Relaxed structures from a DFT study of an O vacancy near the interface of amorphous SiO2 on amorphous InGaZnO4 (model 2)

They can include metastable forms and reference structures, such as a clean host or a free molecule. Learned potentials proposed many of the starting structures, and made any amorphous part.

A periodic cell (Ga40In40O299Si70Zn40, charge +2), relaxed in HSE06:
489
Lattice="11 11 0 -11 11 0 0 0 26.7144" pbc="T T T"
In -0.086 9.001 0.004
In -2.781 16.723 0.049
In -2.608 5.709 0.074
O 3.368 9.037 0.073
O -7.489 9.103 0.092
O -3.972 12.361 0.144
Zn -1.942 12.18 0.223
Zn 9.042 12.157 0.233
O 7.004 12.38 0.152
In 0.101 20.014 0.212
O -3.707 3.884 0.504
O -3.754 14.892 0.5
Zn -0.303 3.531 0.678
O -4.25 6.873 0.713
Zn -0.422 14.676 0.688
O 6.599 6.866 0.757
O -1.249 10.545 0.944
O -4.256 9.413 0.975
O 6.748 9.456 1.019
O 9.756 10.53 0.966
Zn -5.085 11.132 1.019
Ga -8.425 10.58 1.095
Ga 2.47 10.563 1.055
Zn 5.889 11.19 1.068
Zn 2.57 7.545 1.183
Zn 2.736 18.591 1.238
O -1.288 7.802 1.261
O -1.168 18.873 1.432
O 3.933 6.328 1.747
O 1.372 9.194 1.736
O 4.014 17.282 1.734
O -1.5 2.388 1.787
Zn 2.322 2.597 1.786
O -6.758 11.045 1.82
O 4.18 10.983 1.769
O -1.528 13.416 1.784
Zn 2.237 13.645 1.752
O 1.531 20.201 1.819
O -2.005 16.348 2.039
O 0.976 4.092 2.072
O -1.939 5.313 2.081
O -9.369 11.876 2.145
O 1.593 11.891 2.135
O 0.898 15.172 2.062
In -2.498 9.231 2.246
Zn -0.322 6.555 2.349
In 8.52 9.237 2.307
Zn -0.465 11.765 2.446
Zn -0.262 17.486 2.376
Zn -0.446 0.757 2.453
In -3.106 3.427 2.604
In -5.221 6.68 2.596
In -3.121 14.443 2.629
In 5.684 6.69 2.666
O 1.463 6.872 2.91
O 1.53 17.867 2.94
O -7.462 14.399 2.96
O 3.452 14.38 2.979
In 2.828 5.3 3.216
O 6.566 13.018 3.349
In 2.887 16.319 3.251
O -4.422 13.017 3.37
O -3.507 7.647 3.456
O 7.457 7.657 3.466
Ga -6.446 10.288 3.501
Ga 4.518 10.28 3.47
O -2.072 10.821 3.506
O 8.911 10.842 3.536
Ga 1.603 8.622 3.601
O -4.241 5.077 3.651
O 3.489 8.784 3.722
O -4.265 16.092 3.66
Ga 1.65 19.601 3.663
Ga -2.506 5.97 3.838
O -7.462 8.784 3.756
O -4.648 10.206 3.785
O 6.319 10.224 3.776
Ga -2.522 16.999 3.81
In 0.074 3.635 3.878
In 0.083 14.655 3.895
Zn -6.211 13.428 4.033
Zn 4.769 13.436 4.002
O 0.152 1.652 4.233
O 0.15 12.673 4.239
Zn -9.098 11.834 4.306
Zn 1.896 11.848 4.256
O -1.864 4.06 4.399
O 4.42 6.289 4.447
O -0.926 6.704 4.411
Ga -3.652 11.68 4.421
Ga 7.318 11.693 4.439
O -1.871 15.074 4.38
O 4.464 17.302 4.44
O -0.914 17.674 4.401
O -7.15 11.649 4.525
O 3.837 11.656 4.488
O 0.897 10.032 4.591
O 0.907 21.019 4.618
O 1.544 4.68 5.09
Zn -4.109 8.694 5.125
Zn 6.858 8.714 5.132
Zn -0.929 11.11 5.14
O 1.55 15.687 5.111
Zn 10.062 11.122 5.157
Ga 5.737 16.165 5.345
Ga -5.282 16.166 5.355
Ga -7.276 7.745 5.49
O 1.755 7.809 5.53
Ga 3.68 7.755 5.469
O -2.387 12.357 5.625
O 8.597 12.362 5.643
O -6.45 14.682 5.6
O 4.552 14.691 5.569
O 1.789 18.8 5.558
O -5.958 9.03 5.997
O 5.006 9.038 5.967
In 0.232 6.382 6.128
O -4.349 6.738 6.143
O -2.679 9.581 6.101
O 8.302 9.578 6.111
In 0.245 17.375 6.129
Ga 2.761 3.653 6.154
O 6.622 6.738 6.152
O 6.153 11.983 6.249
Ga 2.774 14.652 6.155
O -4.833 11.979 6.255
O -8.675 12.849 6.275
O 2.357 12.842 6.279
In -2.003 3.254 6.413
O -3.971 4.234 6.431
Ga 1.082 9.505 6.449
In -1.999 14.256 6.393
O -3.966 15.237 6.417
In -6.681 11.073 6.537
In 4.283 11.106 6.513
Ga 1.088 20.51 6.473
O -0.003 11 6.906
O 10.992 11.003 6.921
O 3.926 6.719 7.037
O -1.465 5.329 7.098
O -1.459 16.327 7.088
O 3.963 17.705 7.058
Ga -3.274 5.803 7.345
O -8.306 9.899 7.273
O 2.685 9.902 7.252
Zn -3.141 11.395 7.28
Zn 7.847 11.39 7.292
Zn -4.847 13.699 7.285
Zn 6.156 13.694 7.305
Ga -3.273 16.804 7.331
Ga 0.874 1.523 7.421
O -0.15 3.04 7.386
O -0.14 8.347 7.441
Ga 0.883 12.518 7.399
O -0.136 14.04 7.356
Zn -5.434 7.756 7.515
Zn 5.529 7.762 7.497
O -0.134 19.35 7.452
Ga -1.96 8.844 7.584
Ga -1.959 19.844 7.587
O 2.799 4.145 7.909
O 2.819 15.144 7.909
O -2.947 13.283 8.121
O 8.048 13.275 8.145
O 1.037 6.116 8.174
O 1.051 17.116 8.175
Ga 2.943 5.982 8.372
O -2.804 7.411 8.365
Ga 2.957 16.978 8.386
O -2.79 18.399 8.353
Zn -0.079 4.547 8.612
O -6.598 11.619 8.602
O 4.4 11.635 8.59
Zn -0.064 15.54 8.592
O -2.629 10.132 8.784
O 8.371 10.125 8.793
Zn -7.681 13.537 8.895
Zn 3.32 13.537 8.902
O -5.608 14.075 9.013
O 5.402 14.077 9.034
O -3.827 5.271 9.089
O -5.582 8.748 9.082
O 5.414 8.76 9.062
O -9.365 12.491 9.097
O 1.635 12.491 9.079
O -3.819 16.259 9.077
Ga 0.642 7.833 9.23
In -7.462 9.706 9.182
In 3.534 9.72 9.16
Ga 0.651 18.832 9.24
O 2.553 7.754 9.541
O 2.557 18.748 9.561
Ga -2.393 2.702 9.824
O 4.167 5.785 9.796
Ga -2.31 6.198 9.842
Ga -2.393 13.711 9.798
O 4.147 16.761 9.841
Ga -2.301 17.194 9.821
Ga -5.364 15.664 9.914
Ga 5.641 15.663 9.945
O 0.509 9.589 10.031
Zn -1.158 10.579 10.008
Zn 9.832 10.575 10.028
O -1.511 4.398 10.139
O -1.502 15.399 10.114
O 0.501 20.579 10.076
O -1.043 1.51 10.214
O -0.7 7.102 10.239
O -1.05 12.516 10.193
O -0.691 18.09 10.239
In -3.957 8.971 10.296
In 7.026 8.972 10.301
In -5.727 12.338 10.41
In 5.267 12.344 10.418
Ga 0.683 13 10.538
Ga 0.688 1.993 10.564
O 1.047 3.787 10.93
O -7.292 13.641 10.871
O 3.705 13.647 10.882
O 1.059 14.793 10.898
O 3.485 10.576 11.047
Ga 3.692 7.089 11.122
O -7.52 10.572 11.064
O -3.651 13.159 11.071
O 7.36 13.166 11.109
O -3.144 7.144 11.206
O -3.131 18.144 11.185
Ga 3.68 18.076 11.163
O -4.893 10.639 11.31
O 6.104 10.648 11.305
O -2.264 9.741 11.514
O 8.723 9.739 11.529
Ga 2.751 3.899 11.7
In 1.568 10.104 11.74
Ga 2.746 14.903 11.711
In -9.431 10.116 11.777
O -5.116 15.768 11.751
O 5.917 15.761 11.775
Zn -0.423 4.671 11.933
O -5.724 7.856 11.901
O 5.291 7.868 11.873
Zn -0.407 15.682 11.892
O 0.933 1.106 12.147
O 0.924 12.085 12.1
O 2.999 5.684 12.228
In -1.347 18.954 12.244
In -1.366 7.951 12.266
O 2.702 8.268 12.264
O 2.983 16.68 12.282
O 2.695 19.267 12.295
In -3.317 11.424 12.387
In 7.656 11.418 12.418
Zn -4.139 14.374 12.631
In 4.393 9.649 12.731
In -6.59 9.651 12.734
Zn 6.91 14.389 12.685
O -0.245 6.313 12.841
In -4.339 6.431 12.801
O -0.231 17.309 12.834
In -4.316 17.429 12.764
Zn 1.446 7.057 13.156
Zn 1.441 18.072 13.195
O 0.305 9.046 13.305
O 0.31 20.05 13.351
O 2.652 3.446 13.484
O -4.749 12.778 13.47
O 6.234 12.799 13.493
O -0.696 14.355 13.519
O 2.595 14.43 13.488
O -2.947 15.674 13.505
O -0.654 3.435 13.638
O -2.931 4.705 13.586
O -8.555 10.479 13.826
O 2.428 10.488 13.792
O -2.827 18.569 13.847
In 1 2.135 13.923
O -2.864 7.577 13.862
O -2.057 11.644 13.894
O 8.936 11.62 13.914
In 0.968 13.079 13.886
In 3.526 5.143 14.233
O -5.447 10.443 14.219
O 5.564 10.451 14.192
In 3.439 16.107 14.302
O 5.329 6.268 14.445
O -5.758 6.248 14.465
Si 1.135 9.846 14.484
Si -9.856 9.862 14.518
Si -1.845 14.992 14.488
Si -1.829 4.05 14.602
Si -5.353 11.962 14.74
Si 5.63 11.961 14.748
O 2.209 6.535 15.024
O 0.158 11.045 15.007
O -10.825 11.076 15.033
O 2.16 17.528 15.145
Si -1.477 10.934 15.18
Si 9.539 10.929 15.194
O -6.782 12.603 15.168
O 4.193 12.573 15.192
Si -2.837 8.074 15.4
O -2.003 9.439 15.408
O 9.072 9.413 15.43
Si -2.782 19.062 15.38
O -2.676 2.96 15.458
O -2.681 13.994 15.458
O 4.056 8.265 15.65
O -1.079 15.934 15.583
Si 5.339 7.285 15.741
O 1.647 13.406 15.743
O 1.723 2.488 15.763
O -1.15 4.955 15.785
Si -5.705 7.227 15.785
O -6.978 8.228 15.798
O 1.461 8.919 15.761
O 1.447 19.947 15.817
O -4.397 8.126 15.867
O 6.669 8.155 15.867
Si 2.545 7.768 16.027
O 3.97 4.066 16.128
O -4.394 12.115 16.054
O 6.6 12.092 16.057
Si 3.179 13.389 16.116
Si -7.732 13.496 16.081
Si 2.498 18.778 16.124
O 3.832 14.988 16.194
O -2.147 7.171 16.529
O -1.808 11.75 16.527
Si -3.011 12.815 16.509
Si 7.979 12.799 16.512
O -2.079 18.118 16.486
O 9.183 11.722 16.556
Si -1.469 16.709 16.919
O -5.904 6.191 17.019
O 5.114 6.296 17.003
Si -1.625 5.771 17.099
Si 4.74 4.792 17.421
Si 4.632 15.715 17.456
O 2.528 7.402 17.586
O 3.239 12.875 17.637
O -7.615 13.086 17.632
O 2.429 18.512 17.734
O -4.918 15.023 17.778
O -2.804 5.014 17.911
O 5.876 14.828 17.873
O -2.466 15.956 17.944
O -0.136 16.965 17.86
O -3.038 13.376 18.032
O 7.942 13.375 18.024
O -0.472 6.07 18.191
O -10.035 11.939 18.232
O 0.884 11.601 18.417
Si -3.64 3.785 18.519
Si -3.491 14.838 18.504
O 3.781 4.769 18.698
Si -8.758 12.874 18.723
O 3.639 15.841 18.704
Si 2.121 12.628 18.757
O -0.39 20.608 18.753
Si 2.557 7.845 19.134
Si 0.055 0.114 19.248
O 1.465 14.026 19.249
O 1.538 3.199 19.291
O 3.01 9.38 19.326
O -1.011 9.656 19.269
Si 2.508 18.922 19.27
Si -0.172 17.232 19.427
O -8.094 9.428 19.585
Si -0.006 10.908 19.597
Si -0.14 6.484 19.721
O 1.113 7.495 19.736
O 0.89 18.614 19.824
O 3.015 11.984 19.946
O -7.89 12.09 19.855
O -1.401 18.225 19.857
O 3.614 7.002 19.999
O 9.726 11.682 19.99
Si -0.55 19.604 20.004
O -3.704 3.842 20.127
O -3.573 14.983 20.113
Si 3.845 5.43 20.18
Si 3.764 16.38 20.224
O 3.37 17.949 20.176
O -0.934 12.037 20.316
O 0.19 16.016 20.362
O 0.195 5.108 20.529
O -1.314 7.335 20.459
Si 2.698 10.492 20.466
Si -8.368 10.727 20.54
Si -1.693 8.904 20.583
O -9.982 10.828 20.555
Si 1.3 14.825 20.627
Si 1.326 3.966 20.701
O 1.107 10.417 20.698
O 5.303 5.337 20.805
O 5.226 16.276 20.823
O -3.293 9.012 20.894
O 2.734 4.683 21.081
O 2.665 15.568 21.072
O -0.895 20.399 21.345
Si 6.474 15.42 21.397
Si -4.41 15.582 21.364
Si 9.551 10.985 21.454
O -3.216 11.51 21.65
Si -1.594 11.504 21.701
O 0.962 2.811 21.775
O -1.167 9.903 21.799
O 3.56 10.278 21.788
O 7.998 10.608 21.771
O 0.856 13.845 21.79
O -7.806 10.605 22.01
Si -3.754 10.028 22.111
O -3.517 16.707 22.131
O -5.352 9.897 22.202
O 5.854 14.187 22.243
O -3.613 5.379 22.272
O -4.938 14.408 22.324
O -0.817 0.949 22.564
O 5.841 9.534 22.761
Si 7.393 9.705 22.949
O -1.045 12.377 22.922
Si 0.271 2.08 23.041
Si 4.513 10.455 23.047
Si -6.521 10.679 22.984
Si 0.161 13.411 23.172
O -2.552 7.597 23.274
O 8.118 8.142 23.326
O 5.043 11.952 23.328
O -5.994 12.174 23.263
O -1.237 5.503 23.404
Si -2.767 6.011 23.501
Si -2.924 17.339 23.479
O -3.161 9.944 23.641
Si 5.353 13.52 23.61
Si -5.572 13.686 23.607
O -1.324 17.166 23.58
O -0.475 14.723 23.829
O -0.391 3.223 23.935
O 1.305 1.32 24.034
O 1.269 12.7 24.105
O 3.986 14.188 24.206
O -6.934 14.373 24.202
O 1.177 5.418 24.336
Si -2.235 8.785 24.33
O 3.763 9.84 24.317
O 8.032 10.268 24.343
O 1.108 16.76 24.332
O -6.996 9.994 24.351
Si -0.308 4.754 24.451
Si -0.39 16.185 24.478
O 6.51 13.738 24.733
O 3.18 18.449 24.712
O 3.223 7.245 24.781
Si 8.862 8.92 24.767
O -0.732 9.116 24.763
O -4.437 13.803 24.762
O -3.614 16.893 24.815
O -3.411 5.658 24.906
O -0.598 19.966 24.949
Si -6.993 8.711 25.334
Si 2.133 6.186 25.406
Si 3.915 8.607 25.352
Si 2.178 17.358 25.39
O -5.444 8.282 25.47
O 5.536 8.404 25.512
Si 1.208 1.312 25.665
Si 1.176 12.492 25.712
Si -7.434 14.471 25.74
Si 3.568 14.534 25.732
O -2.891 8.342 25.763
O 3.061 16.05 25.872
O -0.807 4.815 26.008
O 8.124 8.181 25.975
O -0.906 16.075 26.025
O 3.005 4.94 26.058
O -0.182 1.869 26.241
O 2.388 2.399 26.202
O -9.441 10.848 26.243
O 1.539 11.008 26.197
O -0.244 13.05 26.223
O 2.354 13.558 26.323
Si -4.583 13.798 26.375
Si 6.427 13.836 26.358
O 1.273 7.014 26.493
Si -4.279 8.238 26.556
O 1.392 18.091 26.591
Si 6.633 8.257 26.662
O -6.182 13.989 26.677
O 4.835 14.108 26.671

A periodic cell (Ga40In40O299Si70Zn40, charge +1, net moment 1 μB), relaxed in HSE06:
489
Lattice="11 11 0 -11 11 0 0 0 26.7144" pbc="T T T"
In 0.018 20 0.031
In -2.604 5.718 0.068
O -7.481 9.022 0.081
In -0.045 9.064 0.059
O 3.384 9.091 0.102
In -2.66 16.83 0.106
Zn 9.081 12.091 0.23
Zn -1.974 12.216 0.232
O 7.074 12.363 0.199
O -4.024 12.458 0.157
O -3.78 14.976 0.521
Zn -0.272 3.487 0.614
O -3.692 3.899 0.564
O -4.25 6.875 0.735
Zn -0.367 14.648 0.68
O 6.701 6.999 0.768
O -4.195 9.448 0.891
Zn -5.106 11.131 0.919
O 9.811 10.495 1.013
O -1.268 10.588 0.961
O 6.744 9.549 1.1
Ga -8.443 10.497 1.066
Ga 2.514 10.58 1.104
Zn 2.608 7.576 1.223
Zn 2.687 18.53 1.188
O -1.233 18.77 1.244
O -1.257 7.867 1.32
Zn 6.058 11.356 1.49
Zn 2.358 2.549 1.738
O 3.96 6.311 1.707
O 3.989 17.243 1.716
O -1.456 2.373 1.778
O 1.409 9.212 1.792
O -6.758 10.993 1.763
O 4.207 11.021 1.833
O -1.519 13.44 1.79
Zn 2.281 13.613 1.769
O 1.463 20.136 1.75
O 1.009 4.05 2.017
O -1.914 5.332 2.071
O -9.335 11.828 2.131
O 0.955 15.13 2.075
O -1.964 16.338 2.086
O 1.598 11.888 2.166
Zn -0.309 6.572 2.349
In 8.549 9.187 2.261
In -2.515 9.256 2.26
Zn -0.273 17.515 2.338
Zn -0.397 0.718 2.434
Zn -0.468 11.776 2.448
In -3.065 3.401 2.615
In -5.248 6.642 2.585
In 5.722 6.686 2.615
In -3.137 14.458 2.596
O 1.479 6.851 2.921
O -7.46 14.368 2.945
O 1.51 17.843 2.923
O 3.525 14.367 2.952
In 2.85 5.277 3.18
O 6.564 12.897 3.223
In 2.864 16.282 3.226
O -3.535 7.635 3.447
O -4.408 13.031 3.388
O 7.487 7.649 3.473
Ga -6.434 10.275 3.458
Ga 4.478 10.253 3.507
O -2.073 10.829 3.526
O 8.895 10.786 3.537
O -4.231 5.044 3.637
Ga 1.59 8.604 3.632
O -4.26 16.093 3.647
Ga 1.647 19.59 3.61
O 3.478 8.749 3.737
O -7.465 8.775 3.715
In 0.089 3.613 3.815
Ga -2.508 5.982 3.81
O -4.637 10.201 3.76
O 6.285 10.213 3.79
Ga -2.506 16.985 3.838
In 0.063 14.647 3.877
Zn -6.203 13.42 4.028
Zn 4.78 13.389 4.009
O 0.169 1.633 4.204
O 0.132 12.669 4.247
Zn -9.079 11.815 4.272
Zn 1.88 11.847 4.296
O -1.845 4.041 4.372
O 4.428 6.278 4.419
O -0.937 6.707 4.417
Ga 7.33 11.641 4.445
Ga -3.65 11.682 4.423
O -1.873 15.082 4.401
O 4.457 17.278 4.422
O -0.908 17.71 4.398
O -7.135 11.632 4.493
O 3.824 11.639 4.533
O 0.894 10.022 4.622
O 0.914 21.006 4.581
O 1.539 4.656 5.064
Zn -4.115 8.689 5.113
Zn 6.864 8.687 5.123
Zn 10.074 11.122 5.124
O 1.553 15.674 5.091
Zn -0.933 11.105 5.156
Ga -5.282 16.16 5.334
Ga 5.738 16.151 5.329
Ga -7.281 7.735 5.458
Ga 3.681 7.722 5.465
O 1.754 7.79 5.544
O 1.79 18.797 5.533
O -2.392 12.35 5.646
O 8.604 12.367 5.611
O -6.451 14.677 5.588
O 4.564 14.664 5.564
O -5.967 9.023 5.968
O 5.002 9.017 5.967
Ga 2.757 3.642 6.136
In 0.232 6.359 6.119
O -4.361 6.723 6.133
O 6.622 6.735 6.136
O -2.691 9.572 6.103
O 8.275 9.591 6.118
Ga 2.775 14.648 6.144
In 0.246 17.377 6.117
O -4.841 11.975 6.25
O 6.161 11.981 6.228
O -8.659 12.831 6.263
O 2.326 12.851 6.276
In -1.984 3.251 6.397
O -3.958 4.221 6.405
In -2.005 14.252 6.402
O -3.972 15.236 6.411
Ga 1.093 20.498 6.441
Ga 1.079 9.501 6.474
In -6.692 11.073 6.517
In 4.307 11.07 6.534
O -0.009 10.999 6.925
O 10.997 10.995 6.885
O 3.935 6.692 7.035
O 3.953 17.707 7.038
O -1.461 5.31 7.084
O -1.463 16.332 7.083
Ga -3.27 5.794 7.326
O -8.312 9.901 7.258
O 2.685 9.895 7.271
Zn -3.154 11.391 7.29
Zn 7.859 11.394 7.283
Zn -4.855 13.698 7.28
Zn 6.159 13.696 7.289
Ga -3.278 16.804 7.322
Ga 0.883 1.507 7.405
O -0.138 3.027 7.378
Ga 0.869 12.524 7.412
O -0.153 14.043 7.383
O -0.137 19.351 7.433
Zn -5.445 7.755 7.497
Zn 5.53 7.75 7.497
O -0.143 8.344 7.451
Ga -1.965 8.841 7.585
Ga -1.961 19.848 7.58
O 2.793 4.134 7.893
O 2.826 15.15 7.895
O -2.962 13.283 8.132
O 8.049 13.271 8.129
O 1.034 6.106 8.17
O 1.047 17.118 8.166
O -2.795 7.392 8.344
O -2.8 18.405 8.338
Ga 2.937 5.969 8.371
Ga 2.953 16.985 8.372
Zn -0.07 4.53 8.615
O -6.599 11.625 8.591
O 4.405 11.627 8.593
Zn -0.083 15.556 8.601
O -2.642 10.123 8.788
O 8.371 10.128 8.79
Zn -7.685 13.531 8.886
Zn 3.316 13.541 8.889
O -5.611 14.08 9.009
O 5.397 14.081 9.014
O -3.828 5.26 9.068
O -5.584 8.756 9.06
O 5.409 8.757 9.056
O -9.367 12.479 9.086
O 1.637 12.494 9.084
O -3.834 16.272 9.065
Ga 0.635 7.83 9.233
In -7.463 9.715 9.171
In 3.528 9.713 9.179
Ga 0.642 18.84 9.228
O 2.544 7.747 9.544
O 2.549 18.758 9.55
Ga -2.404 2.701 9.815
O 4.144 5.769 9.811
Ga -2.316 6.194 9.829
Ga -2.401 13.71 9.808
O 4.152 16.781 9.82
Ga -2.318 17.203 9.816
Ga -5.368 15.666 9.916
Ga 5.635 15.67 9.925
O 0.484 9.583 10.047
Zn -1.184 10.58 10.023
Zn 9.816 10.584 10.04
O -1.519 4.394 10.129
O -1.519 15.406 10.122
O 0.485 20.585 10.06
O -1.047 1.518 10.192
O -0.705 7.091 10.238
O -1.051 12.517 10.185
O -0.705 18.099 10.221
In -3.986 8.976 10.313
In 7.018 8.983 10.294
In -5.727 12.354 10.406
In 5.269 12.361 10.413
Ga 0.683 1.998 10.548
Ga 0.679 13.001 10.54
O 1.043 3.797 10.903
O -7.303 13.646 10.862
O 3.701 13.658 10.865
O 1.044 14.796 10.905
Ga 3.671 7.077 11.141
O -7.525 10.572 11.056
O 3.459 10.569 11.058
O -3.651 13.167 11.089
O 7.346 13.164 11.099
O -3.15 7.146 11.188
Ga 3.675 18.088 11.153
O -3.149 18.156 11.174
O -4.908 10.656 11.307
O 6.081 10.652 11.292
O -2.29 9.745 11.527
O 8.702 9.753 11.531
Ga 2.741 3.9 11.698
Ga 2.739 14.908 11.703
O -5.091 15.767 11.742
In -9.44 10.123 11.755
In 1.544 10.103 11.751
O 5.917 15.769 11.751
Zn -0.429 4.669 11.925
O -5.723 7.879 11.886
O 5.267 7.871 11.88
Zn -0.421 15.694 11.906
O 0.923 1.112 12.129
O 0.912 12.095 12.11
In -1.363 18.968 12.239
O 2.99 5.675 12.256
In -1.37 7.952 12.257
O 2.674 8.256 12.273
O 2.985 16.684 12.26
O 2.69 19.275 12.29
In -3.355 11.423 12.423
In 7.606 11.413 12.438
In 4.363 9.642 12.748
Zn -4.1 14.398 12.658
Zn 6.909 14.401 12.672
O -0.25 6.311 12.838
In -4.338 6.436 12.784
In -6.614 9.661 12.753
O -0.238 17.334 12.821
In -4.33 17.436 12.766
Zn 1.439 7.042 13.181
Zn 1.434 18.087 13.206
O 0.286 9.052 13.312
O 0.298 20.072 13.317
O 2.628 3.426 13.475
O -2.914 4.719 13.544
O -4.763 12.819 13.49
O 6.178 12.839 13.486
O 2.599 14.434 13.477
O -2.944 15.722 13.545
O -0.651 3.438 13.631
O -0.686 14.441 13.577
O -2.861 7.583 13.85
O -8.57 10.503 13.806
O 2.424 10.468 13.798
O -2.849 18.592 13.826
In 0.99 2.116 13.925
O -2.037 11.678 13.878
O 8.928 11.679 13.882
In 0.94 13.117 13.88
O -5.418 10.474 14.195
O 5.562 10.485 14.169
In 3.486 5.101 14.277
In 3.44 16.118 14.286
O -5.737 6.236 14.437
O 5.292 6.237 14.427
Si 1.122 9.844 14.491
Si -9.873 9.875 14.495
Si -1.827 4.07 14.581
Si -1.837 15.074 14.558
Si 5.595 11.992 14.745
Si -5.353 11.986 14.756
O 0.156 11.05 15.014
O -10.848 11.089 15.001
O 2.18 6.509 15.075
O 2.161 17.542 15.108
Si -1.482 10.959 15.173
Si 9.514 10.967 15.165
O -6.791 12.585 15.205
O 4.15 12.554 15.228
O -2.703 3.009 15.443
Si -2.839 8.089 15.386
O -2.031 9.47 15.385
O 9.011 9.462 15.374
Si -2.829 19.099 15.358
O -2.673 14.021 15.466
O 4.032 8.245 15.62
Si -5.715 7.242 15.741
Si 5.313 7.261 15.716
O -6.976 8.253 15.663
O 1.616 13.445 15.73
O -1.115 16.01 15.686
O 1.706 2.459 15.77
O -1.143 4.981 15.756
O 6.609 8.181 15.802
O 1.438 8.908 15.765
O 1.436 19.951 15.774
O -4.397 8.125 15.851
Si 2.53 7.767 16.047
O 6.579 12.133 16.041
O -4.382 12.139 16.059
Si -7.761 13.441 16.141
Si 3.143 13.422 16.12
Si 2.513 18.801 16.087
O 3.922 4.026 16.18
O 3.839 14.999 16.163
O -2.128 7.199 16.513
O -1.807 11.772 16.523
O 9.164 11.767 16.518
Si -3.003 12.849 16.522
Si 7.961 12.839 16.494
O -2.164 18.187 16.493
O -5.955 6.225 16.98
O 5.122 6.263 16.975
Si -1.543 16.808 17.022
Si -1.592 5.799 17.077
Si 4.718 4.776 17.442
Si 4.616 15.744 17.435
O 2.571 7.482 17.623
O -7.672 12.974 17.674
O 3.154 12.967 17.658
O 2.522 18.556 17.67
O 5.9 14.905 17.84
O -4.987 14.95 17.83
O -2.753 5.044 17.916
O -2.624 16.025 17.929
O -3.019 13.406 18.04
O 7.923 13.407 18.006
O -0.322 17.161 18.025
O -0.414 6.105 18.143
O 0.809 11.684 18.417
O -10.089 11.829 18.352
Si -3.627 3.83 18.501
Si -3.533 14.847 18.535
O 3.761 4.84 18.714
O 3.62 15.8 18.678
Si -8.82 12.787 18.779
Si 2.015 12.753 18.768
O -0.793 20.73 18.944
Si 2.589 7.894 19.181
O -1.041 9.664 19.248
Si 2.54 18.892 19.249
O 1.552 3.194 19.255
O 1.339 14.124 19.274
Si -0.046 0.091 19.422
O 3.032 9.435 19.415
O -8.118 9.43 19.567
Si -0.073 10.948 19.574
Si -0.171 17.501 19.607
Si -0.103 6.49 19.688
O 1.136 7.522 19.75
O 1.116 18.437 19.833
O 2.93 12.089 19.939
O 3.648 7.053 20.044
O -8.006 12.049 19.967
O 3.648 18.016 20.023
Si -1.797 19.98 20.032
O -3.693 3.883 20.113
O 9.806 12.061 20.079
O -3.597 14.953 20.142
Si 3.876 5.472 20.205
Si 3.727 16.42 20.175
O -1.406 18.404 20.17
O -1.026 12.027 20.325
O -1.302 7.319 20.41
O -0.01 16.098 20.412
O 0.223 5.111 20.487
Si 2.635 10.604 20.459
Si -1.694 8.88 20.562
Si -8.473 10.637 20.59
Si 1.145 14.981 20.635
Si 1.365 3.971 20.659
O 1.053 10.469 20.672
O -10.088 10.694 20.692
O 5.329 5.356 20.833
O -3.291 8.951 20.904
O 5.131 16.121 20.854
O 2.522 15.757 21.006
O 2.745 4.721 21.074
O 9.366 9.88 21.43
Si 6.463 15.421 21.381
Si -4.414 15.544 21.415
Si 9.311 11.526 21.525
O 1.045 2.818 21.744
Si -1.602 11.454 21.732
O -1.16 9.855 21.788
O 3.462 10.535 21.843
O -3.221 11.437 21.765
O 7.712 11.768 21.847
O 0.839 13.937 21.82
O -7.833 10.52 22.038
Si -3.767 9.936 22.14
O -5.362 9.848 22.226
O -3.71 5.456 22.262
O 5.966 14.146 22.279
O -5.031 14.326 22.277
O -3.519 16.554 22.279
O 5.914 9.702 22.469
O -0.889 1.303 22.688
Si 6.976 10.848 22.922
O -0.98 12.301 22.927
Si 4.525 10.379 22.977
Si -6.55 10.625 22.991
Si 0.444 2.152 23.079
Si 0.203 13.363 23.18
O -2.213 7.397 23.346
O -6.023 12.116 23.312
O -1.404 5.007 23.362
O 5.54 11.809 23.395
O -2.807 18.927 23.36
Si -2.764 5.879 23.507
Si -2.829 17.294 23.55
O -3.171 9.705 23.643
Si -5.629 13.65 23.595
O -1.24 16.966 23.558
Si 5.547 13.525 23.669
O -9.642 12.165 23.992
O -0.447 14.563 23.994
O 0.292 3.355 24.127
O 7.953 10.409 24.097
O 1.319 12.617 24.1
O 4.088 13.928 24.223
O -7.008 14.341 24.156
O 0.97 5.873 24.263
O 3.837 9.862 24.295
O 1.19 16.599 24.306
Si -2.139 8.663 24.354
O -7 9.935 24.368
Si -0.254 4.819 24.453
Si 8.726 8.97 24.483
Si -0.329 16.073 24.513
O 3.257 18.353 24.691
O 3.218 7.324 24.806
O -0.701 9.162 24.822
O -4.507 13.842 24.758
O 6.667 13.764 24.792
O -0.731 20.145 24.812
O -3.454 5.617 24.912
O -3.471 16.848 24.933
Si -6.966 8.64 25.323
Si 2.244 17.252 25.337
Si 2.052 6.325 25.382
Si 3.943 8.653 25.397
O -5.399 8.263 25.452
O 5.537 8.456 25.55
Si 1.215 1.248 25.62
Si 3.483 3.496 25.681
Si 1.196 12.429 25.711
Si 3.628 14.413 25.727
O -2.83 8.18 25.766
O 3.171 15.944 25.79
O 2.793 4.936 25.9
O 8.084 8.495 25.898
O -0.786 4.847 26.005
O -0.803 16.053 26.082
O -0.191 1.801 26.191
O -9.45 10.79 26.226
O 1.545 10.95 26.229
O -8.616 13.349 26.186
O -0.2 12.993 26.263
O 2.405 13.472 26.32
Si 6.501 13.809 26.426
Si -4.63 13.911 26.374
Si -4.24 8.215 26.539
O 1.422 17.999 26.508
O 1.281 7.114 26.557
Si 6.679 8.403 26.671
O 4.896 14.03 26.674
O -6.24 14.149 26.651
